Relaxed structures: amorphous SiO2/HfO2 with an oxide layer of 75% Zr and 25% Li

Each slab has the added oxide between SiO2 below and HfO2 above. Learned potentials melted, quenched and relaxed it. DFT then relaxed only its middle, for up to 12 steps.

A slab (Hf24Li2O109Si24Zr6), relaxed in r2SCAN:
165
Lattice="10.5 0 0 0 10.5 0 0 0 29" pbc="T T F"
O 4.412 6.795 5.326
O 7.144 5.593 5.427
O 6.762 8.245 5.465
O 9.366 8.758 5.474
O 7.743 0.365 5.66
O 1.712 7.989 5.656
Si 6.051 6.814 5.841
O 9.973 4.476 5.908
O 1.966 5.513 5.862
Si 2.872 6.86 6.046
Si 7.913 9.271 6.054
O 7.751 3.126 6.205
Si 8.308 4.665 6.231
O 5.55 1.588 6.335
Si 0.274 8.526 6.294
Si 7.18 1.645 6.535
Si 0.908 4.649 6.767
O 0.64 10.018 6.785
O 3.124 0.401 6.886
O 1.903 3.441 7.29
Si 4.538 0.977 7.453
O 5.881 6.712 7.452
O 10.245 7.582 7.493
O 8.402 5.485 7.628
O 3.268 7.054 7.624
O 7.734 9.245 7.703
Si 1.796 0.036 7.756
O 4.245 4.676 7.828
O 7.498 1.3 8.113
O 0.429 5.288 8.2
Si 4.544 6.226 8.21
Si 3.195 3.532 8.302
Si 9.655 6.299 8.278
O 5.365 10.351 8.303
O 4.045 2.17 8.411
O 1.057 1.199 8.65
Si 6.973 10.341 8.662
O 2.264 9.379 8.801
O 2.41 3.372 9.748
O 9.269 6.834 9.714
O 4.899 6.316 9.783
Si 1.575 1.973 10.019
O 6.931 9.969 10.233
Si 2.698 9.711 10.35
O 6.758 4.38 10.543
O 4.26 9.323 10.579
O 2.494 0.791 10.692
Si 5.985 5.686 10.841
O 0.315 2.378 10.959
Si 8.751 7.08 11.185
Si 5.619 9.93 11.226
O 7.12 6.949 11.267
O 1.769 8.84 11.362
Li 7.755 3.226 11.53
O 9.169 8.552 11.717
O 5.352 0.831 11.958
O 9.329 5.908 12.137
O 5.258 5.828 12.308
Si 0.099 2.661 12.564
O 5.888 8.998 12.587
O 1.272 6.685 12.808
Si 1.581 8.266 12.85
O 9.018 2.682 12.953
O 0.663 4.168 12.959
Si 0.086 5.639 13.139
Si 9.255 9.181 13.234
O 1.072 1.64 13.349
Zr 6.169 7.144 13.359
O 8.673 0.101 13.511
O 2.97 8.53 13.645
O 0.339 8.963 13.688
Zr 5.08 0.248 13.905
O 8.347 8.014 14.051
O 9.978 5.955 14.63
O 3.69 1.364 14.707
O 4.723 6.802 14.82
Zr 8.494 1.788 14.898
O 7.239 6.029 14.852
O 6.281 1.336 14.957
O 5.152 3.937 14.961
Si 8.678 6.779 15.122
Si 3.697 8.083 15.062
Zr 1.612 1.842 15.272
O 4.779 9.261 15.259
O 10.237 2.324 15.605
Li 1.043 8.954 16.027
Hf 4.874 2.368 16.112
O 7.718 3.316 16.132
Zr 5.651 5.327 16.136
O 2.547 7.661 16.082
O 2.793 3.327 16.169
O 1.832 0.144 16.281
O 8.428 0.252 16.253
O 8.791 7.275 16.625
O 5.433 3.826 17.555
O 4.191 5.926 17.566
O 6.199 1.595 17.815
Hf 7.552 0.074 17.921
O 3.709 1.713 17.897
O 1.48 5.427 18.047
O 6.969 5.573 17.978
O 1.127 8.778 18.004
O 6.365 8.835 17.965
O 1.179 2.033 18.073
Hf 7.523 3.378 18.078
Zr 2.515 3.608 18.12
Hf 2.665 7.222 18.139
O 3.659 9.037 18.081
Hf 2.351 0.111 18.225
Hf 7.774 7.415 18.396
O 8.602 1.633 18.79
O 9.361 3.986 18.934
O 8.782 9.265 18.853
Hf 5.224 5.37 19.392
Hf 10.357 2.11 19.531
O 9.35 6.926 19.526
Hf 5.01 1.82 19.555
O 3.89 3.76 19.628
Hf 0.138 5.395 19.553
Hf 10.493 8.729 19.596
Hf 5.027 8.954 19.578
O 4.008 7.096 19.73
O 0.888 0.171 19.876
O 3.796 0.206 19.904
O 6.38 0.156 19.995
O 6.478 3.593 19.971
O 1.195 3.656 20.048
O 1.339 7.15 20.012
O 6.508 7.156 20.025
O 0.049 1.901 21.656
O 5.295 1.902 21.68
O 0.048 5.4 21.656
O 5.294 5.402 21.679
O 0.048 8.9 21.656
O 5.294 8.901 21.68
O 2.577 1.894 21.865
O 7.822 1.904 21.863
O 2.576 5.396 21.863
O 7.821 5.401 21.864
O 2.577 8.897 21.865
O 7.819 8.902 21.866
Hf 1.463 0.146 22.144
Hf 1.462 3.646 22.141
Hf 1.462 7.147 22.141
Hf 6.707 0.152 22.161
Hf 6.707 3.651 22.162
Hf 6.707 7.15 22.161
Hf 9.299 1.901 23.244
Hf 9.299 5.4 23.243
Hf 9.298 8.9 23.244
Hf 4.042 1.895 23.263
Hf 4.041 5.396 23.261
Hf 4.043 8.895 23.263
O 5.337 0.149 23.636
O 0.09 0.15 23.611
O 0.093 3.647 23.612
O 5.338 3.649 23.637
O 5.338 7.147 23.636
O 0.092 7.151 23.61
O 2.894 0.145 23.684
O 8.151 0.153 23.678
O 2.895 3.646 23.679
O 8.153 3.652 23.68
O 2.894 7.145 23.679
O 8.152 7.15 23.678

A slab (Hf24Li2O109Si24Zr6), relaxed in r2SCAN:
165
Lattice="10.5 0 0 0 10.5 0 0 0 29" pbc="T T F"
O 4.008 6.889 5.448
O 0.987 2.714 5.586
O 1.86 5.415 5.575
O 1.375 8.033 5.632
O 0.278 0.039 5.779
O 5.607 4.732 5.819
O 6.736 7.254 5.833
Si 2.464 6.873 6.045
O 9.162 8.438 5.986
Si 5.41 6.345 6.143
O 5.872 1.86 6.169
Si 0.933 4.253 6.208
O 9.908 4.815 6.313
Si 0.179 8.973 6.285
Si 1.073 1.298 6.438
O 6.916 9.828 6.432
Si 6.163 3.413 6.636
Si 7.649 8.38 6.624
O 2.594 0.757 6.659
O 7.766 3.491 6.654
Si 6.219 0.589 7.166
Si 8.824 4.387 7.454
O 1.383 4.031 7.737
O 5.21 6.527 7.741
O 2.664 7.051 7.665
O 4.829 0.07 7.862
O 0.377 8.959 7.884
O 0.527 1.597 7.968
Si 3.307 0.58 8.114
O 5.564 3.476 8.137
O 8.032 5.595 8.134
O 7.77 8.082 8.234
O 7.292 1.156 8.278
Si 3.836 6.4 8.592
O 3.392 2.081 8.737
Si 0.557 3.048 8.716
O 9.531 3.603 8.694
O 3.46 4.846 8.715
Si 4.21 3.451 9
O 2.446 10.055 9.076
Si 8.247 6.822 9.18
Si 0.623 9.934 9.177
O 9.633 0.251 9.425
O 9.797 7.12 9.598
Si 8.136 0.928 9.684
O 3.733 6.913 10.137
O 1.123 2.864 10.2
O 4.977 3.222 10.395
O 8.223 2.333 10.5
O 7.611 6.165 10.546
O 0.603 9.181 10.608
O 7.192 10.433 10.579
Si 0.01 7.694 10.936
O 10.166 4.763 11.059
Zr 8.28 4.242 11.18
O 2.439 4.801 11.285
Si 1.043 3.958 11.438
Si 2.828 6.369 11.401
O 1.385 7.048 11.461
Si 6.435 10.024 11.946
Si 4.951 3.261 11.982
O 4.819 10.269 12.056
O 5.181 4.851 12.213
O 9.531 7.844 12.193
O 6.647 8.455 12.222
O 3.638 2.485 12.441
O 6.323 2.678 12.649
O 3.593 6.713 12.816
O 0.836 3.392 12.896
Li 0.364 9.306 12.923
O 8.222 4.989 13
Zr 7.819 7.036 13.077
O 7.108 0.293 13.233
Zr 3.355 0.673 13.192
Li 4.891 8.355 13.287
O 1.398 0.419 13.421
O 8.796 2.352 13.464
Si 4.756 5.727 13.504
Si 7.303 1.831 13.66
O 5.93 6.691 13.977
Hf 9.979 3.744 14.365
O 3.717 9.405 14.525
O 4.272 4.678 14.614
O 10.341 5.635 14.627
O 4.164 1.587 14.835
O 8.515 7.805 14.799
O 0.681 8.763 14.777
O 6.839 2.078 15.235
Zr 0.49 0.574 15.283
O 9.091 0.008 15.446
O 0.7 2.572 15.511
Hf 10.278 7.185 15.716
O 2.043 6.637 15.911
Hf 2.356 8.637 15.938
O 6.226 9.621 15.933
Hf 4.501 3.301 15.992
Hf 4.545 0.011 16.128
O 8.822 3.646 16.105
O 2.209 0.157 16.278
Zr 8.027 9.187 16.355
Si 7.549 2.817 16.571
O 2.762 3.6 16.854
O 6.269 3.786 16.936
O 4.763 1.578 17.336
O 8.955 7.431 17.283
O 3.922 8.873 17.304
O 0.801 8.382 17.371
O 10.44 1.09 17.487
O 4.454 5.322 17.479
Hf 2.486 5.62 17.497
Hf 1.099 2.69 17.643
O 0.641 4.744 17.815
O 7.809 1.907 17.878
O 8.43 9.715 18.356
O 7.788 5.054 18.701
Zr 5.853 4.835 18.799
Hf 9.984 8.378 18.847
O 2.375 1.902 18.92
Hf 9.227 1.008 19.024
O 2.666 6.921 18.973
Hf 4.197 1.439 19.244
Hf 9.601 4.848 19.18
Hf 4.171 8.128 19.204
O 10.25 2.921 19.472
O 5.494 6.718 19.619
O 4.892 10.057 19.626
O 5.311 3.069 19.665
O 10.378 6.583 19.697
O 0.086 10.093 19.719
O 4.009 1.303 21.318
O 9.259 1.306 21.306
O 4.009 4.802 21.318
O 9.263 4.808 21.303
O 4.005 8.31 21.318
O 9.259 8.317 21.304
O 1.291 1.307 21.509
O 6.537 1.304 21.512
O 1.291 4.805 21.506
O 6.537 4.808 21.504
O 1.288 8.309 21.511
O 6.535 8.307 21.505
Hf 0.176 3.055 21.789
Hf 5.424 3.055 21.798
Hf 0.178 6.556 21.787
Hf 5.423 6.556 21.799
Hf 0.174 10.059 21.791
Hf 5.42 10.056 21.801
Hf 2.76 1.304 22.904
Hf 8.014 1.305 22.894
Hf 2.76 4.802 22.902
Hf 8.013 4.808 22.888
Hf 2.759 8.306 22.904
Hf 8.012 8.308 22.89
O 1.613 3.056 23.325
O 4.057 3.052 23.274
O 6.868 3.06 23.319
O 9.307 3.058 23.259
O 1.615 6.554 23.32
O 4.058 6.555 23.274
O 6.869 6.558 23.318
O 9.31 6.559 23.256
O 1.613 10.057 23.325
O 4.056 10.055 23.279
O 6.867 10.054 23.323
O 9.308 10.059 23.267

A slab (Hf24Li2O109Si24Zr6), relaxed in r2SCAN:
165
Lattice="10.5 0 0 0 10.5 0 0 0 29" pbc="T T F"
O 7.545 0.778 5.431
O 10.329 0.141 5.547
O 1.851 8.677 5.659
O 4.796 1.503 5.775
O 2.276 0.732 5.925
O 6.737 3.185 5.943
O 2.401 5.958 5.877
Si 8.825 0.057 6.16
Si 6.364 1.635 6.188
O 4.416 7.71 6.16
O 8.548 8.969 6.155
Si 2.773 7.508 6.312
Si 1.202 10.078 6.253
O 2.776 3.269 6.435
O 6.147 5.694 6.355
Si 3.366 1.736 6.542
Si 2.027 4.667 6.845
O 0.393 4.509 6.891
Si 6.69 4.343 7.056
O 9.346 6.672 7.096
Si 5.548 6.995 7.117
Si 8.456 7.984 7.42
O 8.212 4.478 7.598
O 6.854 7.806 7.629
O 8.913 0.657 7.692
Si 9.656 5.201 7.707
O 6.475 1.238 7.771
O 0.888 9.844 7.843
O 2.497 7.604 7.912
O 3.584 1.217 8.058
O 5.593 3.934 8.198
O 2.55 5.073 8.333
O 4.798 6.534 8.477
O 9.142 8.653 8.725
Si 7.773 1.135 8.754
Si 3.217 6.475 8.823
Si 0.05 9.358 9.145
O 10.115 5.268 9.254
O 8.184 2.514 9.438
Si 3.648 0.867 9.606
O 0.398 2.866 9.598
Si 5.207 3.527 9.792
O 10.243 0.266 9.937
O 3.676 9.746 9.863
O 7.419 0.1 9.958
O 4.82 1.937 10.081
O 1.095 8.629 10.136
O 2.247 1.214 10.315
O 3.134 7.108 10.317
Si 0.673 1.486 10.396
Si 0.035 4.233 10.411
O 3.954 4.384 10.428
Si 2.646 8.688 10.649
O 6.485 3.901 10.749
Si 7.879 3.076 10.931
O 1.361 4.752 11.223
O 9.166 4.003 11.314
Si 7.487 0.178 11.594
Si 2.911 4.443 11.715
O 7.617 1.809 11.921
O 0.359 1.857 11.937
Li 4.122 7.185 11.984
O 2.899 8.774 12.209
O 6.119 9.984 12.165
O 8.692 9.911 12.313
O 2.847 2.964 12.395
O 3.513 5.511 12.793
Si 1.495 2.228 13.025
O 5.083 7.759 13.535
Si 5.614 9.34 13.585
O 2.06 0.893 13.659
O 0.641 8.827 13.843
Li 3.877 1.521 13.911
O 0.879 3.283 14.062
Hf 9.298 9.215 14.09
O 4.446 10.258 14.152
Zr 2.445 9.473 14.281
O 6.858 9.292 14.643
Zr 4.111 6.256 14.657
O 8.757 7.491 14.917
O 3.388 2.638 15.481
O 2.919 7.579 15.483
O 6.086 2.892 15.552
O 9.384 10.375 15.642
O 2.671 5.074 15.706
O 5.842 6.199 15.812
Hf 1.473 3.363 15.914
Hf 7.201 7.744 15.936
O 9.024 4.997 16.047
O 9.892 2.507 16.122
Zr 8.088 3.326 16.069
O 2.413 10.245 16.092
Si 4.713 2.761 16.38
Hf 2.193 6.415 17.172
Zr 9.889 0.804 17.292
O 4.607 1.48 17.429
O 1.371 1.952 17.437
O 0.349 7.179 17.408
O 4.643 3.945 17.536
O 7.333 9.177 17.494
O 7.823 1.487 17.571
O 0.946 4.594 17.619
O 7.701 6.696 17.724
O 4.166 6.593 17.827
Zr 2.665 0.224 17.945
O 7.606 4.104 17.906
Hf 9.54 5.646 17.95
O 4.435 9.499 17.98
O 0.73 9.931 18.013
Hf 5.917 5.62 18.125
Hf 6.15 0.229 18.152
O 2.238 7.157 19.137
O 9.796 1.871 19.197
Zr 1.059 3.107 19.272
Hf 4.094 8.063 19.348
Hf 7.78 8.207 19.343
Hf 0.563 8.387 19.286
Hf 7.997 2.769 19.371
Hf 4.366 2.961 19.407
O 2.74 1.774 19.46
O 6.133 1.826 19.516
O 9.477 7.037 19.508
O 5.966 7.125 19.515
O 9.598 4.35 19.646
O 2.668 4.288 19.79
O 5.885 4.447 19.799
O 2.551 9.539 19.779
O 9.351 9.564 19.761
O 6.265 9.694 19.83
O 0.802 3.201 21.439
O 4.303 3.201 21.436
O 7.806 3.203 21.434
O 0.795 8.453 21.431
O 4.304 8.451 21.431
O 7.815 8.453 21.431
O 0.803 0.48 21.625
O 4.304 0.476 21.627
O 7.806 0.479 21.622
O 0.801 5.727 21.627
O 4.302 5.726 21.628
O 7.803 5.729 21.623
Hf 2.55 4.612 21.921
Hf 6.053 4.613 21.918
Hf 9.551 4.61 21.919
Hf 2.551 9.865 21.914
Hf 6.056 9.864 21.913
Hf 9.554 9.861 21.916
Hf 0.802 1.946 23.02
Hf 4.304 1.948 23.018
Hf 7.806 1.946 23.016
Hf 0.8 7.199 23.015
Hf 4.303 7.198 23.015
Hf 7.805 7.198 23.014
O 2.553 0.8 23.442
O 6.055 0.799 23.441
O 9.553 0.795 23.444
O 2.553 3.241 23.394
O 6.055 3.24 23.389
O 9.549 3.238 23.392
O 9.55 6.047 23.443
O 2.551 6.052 23.443
O 6.053 6.051 23.441
O 2.549 8.492 23.382
O 6.056 8.491 23.383
O 9.554 8.49 23.394

A slab (Hf24Li2O109Si24Zr6), relaxed in r2SCAN:
165
Lattice="10.5 0 0 0 10.5 0 0 0 29" pbc="T T F"
O 3.939 5.173 5.38
O 6.318 6.711 5.357
O 8.316 8.392 5.535
O 1.421 1.264 5.611
O 9.181 1.003 5.677
O 1.202 4.577 5.675
O 3.978 0.631 5.812
O 5.67 9.144 5.844
O 0.269 9.429 5.812
O 8.992 4.563 5.873
O 10.44 6.802 5.883
O 6.534 1.057 6.036
Si 5.37 5.598 6.049
Si 6.825 8.054 6.118
Si 0.126 0.5 6.194
O 6.305 4.277 6.205
Si 9.786 8.22 6.242
Si 2.709 4.539 6.268
Si 10.389 5.257 6.356
Si 5.329 0.082 6.486
Si 2.78 1.459 6.48
O 3.137 3.019 6.565
Si 7.97 1.132 6.758
Si 7.769 4.099 6.863
O 8.038 2.604 7.394
O 4.993 6.322 7.449
O 2.613 5.385 7.652
O 7.034 8.044 7.747
O 0.086 0.824 7.807
O 9.595 8.329 7.857
O 8.042 10.459 7.87
O 2.591 0.856 7.981
O 10.423 5.112 7.99
O 5.168 0.045 8.109
O 7.86 4.992 8.213
Si 8.206 8.943 8.436
Si 3.793 6.082 8.492
Si 1.27 0.757 8.908
Si 9.235 4.966 9.082
O 3.353 7.429 9.239
Si 4.714 0.048 9.639
Li 9.088 0.614 9.68
O 4.431 5.122 9.662
O 0.558 10.044 9.73
O 9.414 3.595 9.938
O 1.487 1.923 9.979
O 8.276 9.28 9.998
O 3.294 9.84 9.958
O 4.643 1.53 10.212
O 8.999 6.169 10.159
O 5.821 9.697 10.426
Si 3.176 8.322 10.585
O 1.617 8.165 11.056
Si 5.083 5.016 11.182
O 6.689 5.334 11.153
Si 7.118 9.154 11.162
Si 0.718 9.487 11.252
O 9.143 1.348 11.353
Si 9.438 2.938 11.442
Si 7.968 6.268 11.466
Si 1.531 1.897 11.61
O 7.106 7.648 11.553
Si 4.532 2.096 11.731
O 5.234 3.489 11.676
O 4.009 8.232 11.921
O 0.485 3.03 12.039
O 9.919 8.988 12.032
O 1.117 0.358 12.111
O 2.985 2.187 12.183
O 4.075 5.682 12.22
O 8.509 3.661 12.523
O 7.375 10.021 12.515
O 5.29 1.149 12.78
O 8.928 6.315 12.76
Zr 9.429 0.169 13.347
Zr 3.327 7.068 13.514
Si 6.458 0.446 13.597
Zr 10.489 7.371 13.572
O 1.556 5.922 13.775
O 1.759 8.473 13.825
O 7.713 1.329 14.094
O 10.186 1.631 14.441
Zr 8.785 3.198 14.479
O 4.971 7.095 14.591
O 9.935 9.289 14.591
O 5.892 10.013 14.736
O 10.473 3.966 15.215
O 10.412 6.982 15.502
O 1.732 0.298 15.652
Zr 5.968 8.283 15.709
Zr 1.243 5.435 15.802
Hf 1.244 8.928 15.902
Hf 1.029 2.101 16.035
O 2.404 3.587 16.038
O 7.773 3.676 16.044
O 2.609 7.287 15.987
O 7.741 7.613 15.955
O 10.018 2.366 17.437
O 4.987 8.566 17.45
O 10.303 8.723 17.435
O 4.591 2.116 17.619
O 10.079 5.432 17.564
Hf 8.822 7.268 17.576
O 4.597 5.382 17.706
O 2.129 5.509 17.698
Li 3.348 0.377 17.841
Hf 8.584 3.918 17.842
O 1.991 1.749 17.9
O 2.301 9.112 17.879
Hf 3.305 3.613 17.957
Hf 3.38 7.207 17.988
O 7.579 5.687 18.171
O 6.907 0.324 18.678
O 7.613 8.21 18.777
O 7.048 3.411 19.013
Hf 5.762 1.811 19.165
Hf 0.541 2.092 19.22
Hf 5.898 5.295 19.2
Hf 0.75 8.854 19.213
Hf 5.984 9.138 19.209
Hf 0.787 5.488 19.274
O 1.873 3.723 19.446
O 2.031 7.174 19.521
O 10.426 0.195 19.65
O 4.847 7.168 19.64
O 9.978 7.195 19.627
O 4.53 0.175 19.73
O 4.593 3.725 19.722
O 9.816 3.769 19.676
O 0.603 5.457 21.348
O 0.604 8.955 21.349
O 0.602 1.948 21.35
O 5.852 1.948 21.352
O 5.853 5.454 21.352
O 5.853 8.954 21.352
O 3.325 1.958 21.546
O 8.575 1.959 21.546
O 3.325 5.457 21.547
O 8.574 5.458 21.544
O 3.325 8.957 21.545
O 8.576 8.956 21.545
Hf 4.441 0.207 21.835
Hf 9.691 0.207 21.833
Hf 4.439 3.708 21.838
Hf 9.688 3.709 21.835
Hf 4.44 7.208 21.835
Hf 9.691 7.207 21.833
Hf 1.855 1.954 22.934
Hf 7.105 1.955 22.936
Hf 1.854 5.456 22.934
Hf 7.105 5.456 22.936
Hf 1.855 8.956 22.934
Hf 7.106 8.956 22.936
O 0.561 0.207 23.306
O 5.812 0.208 23.308
O 0.562 3.708 23.304
O 5.812 3.706 23.31
O 0.561 7.209 23.306
O 5.812 7.21 23.308
O 3.002 0.206 23.359
O 8.253 0.206 23.358
O 3.002 3.706 23.362
O 8.253 3.708 23.362
O 3.002 7.206 23.36
O 8.254 7.205 23.36

A slab (Hf24Li2O109Si24Zr6), relaxed in r2SCAN:
165
Lattice="10.5 0 0 0 10.5 0 0 0 29" pbc="T T F"
O 1.486 5.811 5.231
O 1.448 0.438 5.525
O 2.027 2.975 5.487
O 0.643 8.482 5.588
O 9.312 0.175 5.906
O 3.98 1.221 5.903
Si 1.259 4.335 5.945
O 10.128 4.132 5.984
O 6.756 0.891 6.068
Si 1.515 7.2 6.141
O 5.111 9.277 6.149
Si 0.287 9.986 6.147
Si 2.407 1.551 6.221
O 3.102 7.544 6.354
Si 5.26 0.381 6.473
Si 8.188 0.898 6.88
Si 4.492 8.036 7.032
O 8.543 2.497 7.207
Si 9.067 4.085 7.24
O 7.865 5.227 7.161
O 5.612 6.841 7.228
O 1.867 4.511 7.448
O 0.76 6.857 7.547
O 0.387 9.993 7.77
O 2.063 1.444 7.851
Si 6.961 6.324 8.026
O 5.217 0.581 8.074
O 8.077 10.421 8.225
Si 0.943 5.465 8.368
O 10.018 4.666 8.491
O 7.754 7.709 8.459
O 4.125 8.691 8.489
Si 0.948 0.635 8.772
O 10.233 1.635 9.241
Si 7.774 9.159 9.156
Si 4.861 9.972 9.182
O 6.683 5.484 9.392
O 6.299 9.443 9.84
O 1.458 5.87 9.86
O 8.48 3.572 10.1
O 1.499 10.447 10.11
O 9.006 6.192 10.333
O 8.898 8.981 10.286
Si 9.436 2.316 10.49
Si 7.859 5.041 10.468
O 4.007 10.334 10.487
O 2.555 8.089 10.835
Si 2.595 9.709 11.046
Si 9.093 7.592 11.148
Si 1.513 6.874 11.15
O 8.374 1.334 11.255
O 0.111 2.635 11.573
O 0.144 7.635 11.604
O 7.285 5.056 11.944
Li 6.583 9.021 11.886
O 7.888 7.631 12.196
O 1.918 6.023 12.468
O 2.461 10.015 12.614
Si 7.952 1.356 12.824
O 6.915 2.526 13.237
Si 0.003 2.696 13.185
O 7.329 10.408 13.151
Zr 6.831 6.24 13.491
O 9.962 4.157 13.583
O 9.355 1.593 13.679
O 5.355 4.716 13.652
O 5.781 7.948 13.742
Si 5.581 3.17 13.942
O 4.449 2.02 14.008
O 1.415 2.369 13.951
Si 1.872 6.15 14.091
O 2.789 7.41 14.531
Zr 2.362 9.323 14.487
O 2.406 4.745 14.697
Zr 6.982 9.232 14.734
O 0.409 6.421 14.81
O 8.2 7.577 14.758
O 0.537 9.285 14.991
O 7.551 5.038 15.119
Si 1.881 3.31 15.231
Zr 9.707 4.776 15.462
O 5.868 3.093 15.67
O 5.808 10.31 15.839
Zr 4.519 1.257 15.92
Hf 9.73 8.099 15.922
Li 9.404 1.192 16.035
O 0.514 3.446 16.093
O 3.122 10.252 16.109
O 8.524 9.77 16.213
O 2.968 2.725 16.267
Si 7.068 4 16.258
O 8.417 3.085 16.411
O 9.25 6.28 16.721
O 6.899 4.63 17.752
O 4.453 1.355 18.01
O 1.823 8.106 18.035
O 9.641 1.137 18.121
O 7.154 8.113 18.149
O 9.679 8.298 18.066
O 1.926 1.137 18.246
O 7.114 1.145 18.158
O 4.247 4.707 18.19
O 1.781 4.757 18.153
O 4.326 8.074 18.19
Hf 2.936 2.981 18.427
Zr 2.983 9.836 18.352
Hf 8.239 9.917 18.398
O 9.387 4.569 18.517
Hf 8.325 6.425 18.509
Hf 8.374 2.763 18.556
Hf 3.005 6.416 18.566
Hf 5.699 8.132 19.644
Hf 0.472 1.118 19.688
Hf 5.682 1.157 19.659
Hf 5.592 4.621 19.667
Hf 0.457 4.672 19.726
Hf 0.448 8.188 19.679
O 6.76 6.276 19.832
O 1.53 2.941 19.912
O 6.801 2.971 19.857
O 1.587 9.842 19.914
O 6.778 9.889 19.888
O 1.567 6.454 19.999
O 4.269 9.976 20.016
O 4.246 2.885 20.104
O 9.53 6.548 20.12
O 9.518 9.896 20.098
O 9.555 2.74 20.198
O 4.257 6.389 20.171
O 5.42 1.148 21.811
O 0.167 1.157 21.799
O 0.169 4.655 21.803
O 5.424 4.651 21.809
O 5.424 8.143 21.814
O 0.171 8.152 21.804
O 2.893 1.143 21.995
O 8.14 1.158 22.003
O 2.894 4.643 21.997
O 8.142 4.66 22.008
O 2.898 8.142 22.002
O 8.142 8.155 22.006
Hf 4.01 2.895 22.289
Hf 9.255 2.907 22.288
Hf 4.012 6.391 22.292
Hf 9.257 6.406 22.292
Hf 4.01 9.894 22.294
Hf 9.255 9.907 22.286
Hf 1.42 1.145 23.383
Hf 6.671 1.153 23.397
Hf 1.421 4.643 23.387
Hf 6.671 4.653 23.399
Hf 1.422 8.144 23.388
Hf 6.673 8.15 23.401
O 0.128 2.903 23.759
O 2.569 2.892 23.81
O 5.377 2.902 23.766
O 7.82 2.904 23.819
O 0.126 6.401 23.765
O 2.567 6.39 23.811
O 5.374 6.395 23.774
O 7.819 6.407 23.825
O 0.124 9.907 23.757
O 2.565 9.893 23.811
O 5.374 9.9 23.773
O 7.817 9.904 23.816
